Relaxed structures from a DFT study of gaseous BF3(thf); name: trifluoro(tetrahydrofuran)boron

They can include metastable forms and fragments. An ion may have rearranged or come apart. Learned potentials proposed many of the starting structures.

The neutral form of BF3(thf) (1 B, 4 C, 3 F, 8 H and 1 O atoms, singlet), relaxed in ωB97X-D3(BJ):
17
pbc="F F F"
B 2.172 0.352 0.158
F 1.894 0.89 1.394
F 2.632 1.259 -0.751
F 2.841 -0.836 0.205
C -1.501 0.592 0.114
C -1.434 -0.936 0.038
C 0.05 -1.204 0.224
O 0.698 -0.072 -0.436
C -0.256 1.019 -0.648
H -2.417 1.01 -0.327
H -1.437 0.927 1.161
H -1.77 -1.292 -0.949
H -2.038 -1.437 0.808
H 0.427 -2.116 -0.255
H 0.35 -1.189 1.282
H -0.419 1.089 -1.733
H 0.208 1.944 -0.285

The cation of BF3(thf) (1 B, 4 C, 3 F, 8 H and 1 O atoms, charge +1, doublet), relaxed in ωB97X-D3(BJ):
17
pbc="F F F"
B 3.047 -0.068 -0.917
F 4.282 -0.388 -1.171
F 2.424 0.897 -1.576
F 2.348 -0.703 0.021
C -1.69 0.151 -0.504
C -1.119 -1.062 0.247
C -0.44 -0.415 1.443
O -0.063 0.898 1.034
C -0.656 1.227 -0.215
H -1.808 -0.022 -1.582
H -2.668 0.456 -0.098
H -0.369 -1.597 -0.357
H -1.889 -1.782 0.555
H 0.465 -0.878 1.875
H -1.125 -0.213 2.303
H 0.224 1.213 -0.907
H -0.961 2.287 -0.15

The neutral form of BF2(thf) (1 B, 4 C, 2 F, 8 H and 1 O atoms, doublet), relaxed in ωB97X-D3(BJ):
16
pbc="F F F"
B -1.661 1.518 0.627
F -1.14 2.77 0.775
F -1.671 0.768 1.781
C 1.407 -0.511 -0.258
C 0.204 -1.444 -0.089
C -0.926 -0.622 -0.686
O -0.586 0.761 -0.354
C 0.82 0.852 0.076
H 1.77 -0.533 -1.298
H 2.248 -0.762 0.403
H 0.008 -1.632 0.978
H 0.327 -2.41 -0.599
H -1.919 -0.824 -0.266
H -0.964 -0.686 -1.784
H 0.817 1.057 1.156
H 1.266 1.698 -0.461

The cation of BF2(thf) (1 B, 4 C, 2 F, 8 H and 1 O atoms, charge +1, singlet), relaxed in ωB97X-D3(BJ):
16
pbc="F F F"
B -1.487 1.666 0.47
F -0.997 2.796 0.88
F -2.746 1.394 0.303
C 1.426 -0.471 -0.431
C 0.346 -1.517 -0.125
C -0.956 -0.76 -0.282
O -0.563 0.633 0.178
C 0.946 0.775 0.282
H 1.507 -0.289 -1.514
H 2.416 -0.77 -0.06
H 0.447 -1.904 0.9
H 0.38 -2.37 -0.817
H -1.782 -1.073 0.368
H -1.291 -0.639 -1.32
H 1.161 0.795 1.359
H 1.195 1.732 -0.19

The anion of BF2(thf) (1 B, 4 C, 2 F, 8 H and 1 O atoms, charge -1, singlet), relaxed in ωB97X-D3(BJ):
16
pbc="F F F"
B -1.363 -1.238 2.438
F -2.2 -1.229 3.542
F -1.542 0.011 1.83
C 1.221 -0.189 0.028
C 0.17 -0.858 -0.883
C -0.622 0.328 -1.448
O 0.257 1.453 -1.377
C 0.923 1.31 -0.122
H 2.247 -0.421 -0.304
H 1.097 -0.526 1.069
H -0.472 -1.533 -0.294
H 0.65 -1.432 -1.693
H -1.518 0.516 -0.83
H -0.926 0.209 -2.501
H 0.257 1.649 0.693
H 1.82 1.95 -0.147
